Relaxed surfaces of ScAgAl2 (P4/mmm)

Miller indices refer to the conventional cell with roughly a = 4.1 Å, c = 4.0 Å. A slab's termination, or an adsorbate's site, needn't be the most stable one. Unless it was free, the lattice is the bulk crystal's, which may come from another functional.

A (111) slab (7 Ag, 14 Al and 7 Sc atoms), relaxed in r2SCAN:
28
Lattice="5.8365 0 0 2.9048 5.0622 0 0 0 29.2072" pbc="T T F"
Sc 5.834 3.378 7.419
Ag 1.458 0.844 7.494
Al 4.466 0.808 7.505
Al 2.923 3.471 7.505
Sc 2.898 1.678 9.805
Ag 7.289 4.221 9.849
Al 5.816 1.718 9.854
Al 4.385 4.189 9.854
Sc 0.037 0.021 12.223
Al 2.955 0.028 12.224
Al 1.494 2.549 12.224
Ag 4.39 2.542 12.216
Ag 1.493 0.864 14.604
Al 4.411 0.864 14.604
Al 2.945 3.396 14.604
Sc 5.863 3.396 14.604
Sc 2.948 1.707 16.984
Al 5.867 1.701 16.984
Al 4.396 4.242 16.984
Ag 7.337 4.249 16.991
Al 3.006 0.011 19.353
Sc 0.088 0.051 19.402
Al 1.505 2.602 19.353
Ag 4.437 2.57 19.358
Ag 1.527 0.884 21.713
Al 4.356 0.921 21.702
Al 2.967 3.32 21.702
Sc 5.893 3.413 21.788

A (100) slab (4 Ag, 8 Al and 4 Sc atoms), relaxed in r2SCAN with the first 8 atoms held:
16
Lattice="4.1175 0 0 0 4.1365 0 0 0 29.3776" pbc="T T F"
Sc 0 0 11.586
Al 2.059 2.068 11.586
Al 2.059 0 13.655
Ag 0 2.068 13.655
Sc 0 0 15.723
Al 2.059 2.068 15.723
Al 2.059 0 17.791
Ag 0 2.068 17.791
Sc 0 0 7.335
Al 2.059 2.068 7.64
Al 2.059 0 9.491
Ag 0 2.068 9.502
Al 2.059 2.068 19.829
Sc 0 0 19.896
Al 2.059 0 21.859
Ag 0 2.068 21.888

A (221) slab (8 Ag, 16 Al and 8 Sc atoms), relaxed in r2SCAN:
32
Lattice="5.8498 0 0 2.9249 8.7391 0 0 0 25.9249" pbc="T T F"
Ag 3.014 7.01 7.803
Al 5.949 0.762 8.198
Sc 5.94 7.918 8.219
Al 4.625 5.284 8.864
Al 7.252 5.284 8.864
Sc 3.01 2.806 9.396
Ag 5.935 3.012 9.497
Al 1.65 0.486 10.384
Al 4.385 0.491 10.379
Sc 3.015 6.835 10.773
Ag 5.94 6.766 10.925
Al 1.596 4.357 11.537
Al 4.432 4.356 11.537
Ag 3.016 1.957 12.309
Sc 5.941 1.982 12.298
Al 4.476 8.231 12.964
Al 7.401 8.233 12.961
Sc 5.941 5.742 13.627
Ag 3.016 5.767 13.616
Al 1.596 3.368 14.388
Al 4.432 3.368 14.388
Ag 5.94 0.959 15
Sc 3.015 0.889 15.152
Al 4.385 7.233 15.546
Al 7.5 7.238 15.541
Ag 5.935 4.712 16.428
Sc 3.01 4.919 16.529
Al 1.402 2.44 17.061
Al 4.625 2.44 17.061
Al 5.949 6.963 17.727
Sc 3.015 8.545 17.706
Ag 3.014 0.715 18.122

A (210) slab (14 Ag, 28 Al and 14 Sc atoms), relaxed in r2SCAN:
56
Lattice="8.235 0 0 0 9.2494 0 0 0 27.8492" pbc="T T F"
Sc 0.121 0.195 7.651
Al 1.486 2.873 8.13
Ag 7.072 2.825 8.207
Ag 4.171 2.601 8.544
Al 6.361 7.427 8.487
Al 2.041 7.462 8.497
Sc 0.12 5.398 9.121
Sc 4.132 5.49 9.092
Al 2.332 0.695 9.344
Al 6.027 0.68 9.288
Ag 4.189 8.216 10.144
Ag 0.068 8.248 10.329
Al 6.157 3.843 10.416
Al 2.171 3.829 10.496
Sc 0.068 1.89 10.912
Al 2.112 6.505 11.106
Al 6.259 6.501 11.093
Sc 4.191 1.839 11.284
Ag 4.187 4.708 12.024
Al 6.284 9.239 12.024
Ag 0.047 4.655 12.063
Al 2.086 9.242 12.056
Al 2.061 2.732 13.019
Al 6.307 2.743 13
Sc 4.187 7.41 12.979
Sc 0.063 7.394 13.077
Ag 0.056 0.958 13.849
Al 6.242 5.546 13.923
Al 2.124 5.554 13.926
Ag 4.174 0.891 14
Sc 4.181 3.705 14.772
Al 2.189 8.356 14.849
Al 6.178 8.368 14.83
Sc 0.07 3.689 14.87
Al 2.167 1.861 15.825
Al 6.204 1.857 15.794
Ag 0.07 6.391 15.825
Ag 4.164 6.444 15.786
Sc 0.073 0.011 16.565
Al 6.229 4.595 16.744
Al 2.142 4.598 16.756
Sc 4.186 9.209 16.937
Al 2.039 7.256 17.433
Al 6.289 7.271 17.353
Ag 4.186 2.851 17.52
Ag 0.072 2.884 17.705
Al 6.449 1.155 18.505
Al 1.909 1.17 18.561
Sc 4.237 5.701 18.728
Sc 0.015 5.609 18.757
Ag 0.053 8.498 19.305
Al 6.159 3.637 19.353
Al 2.244 3.673 19.363
Ag 2.955 8.274 19.642
Al 5.603 8.226 19.72
Sc 4.238 1.654 20.198
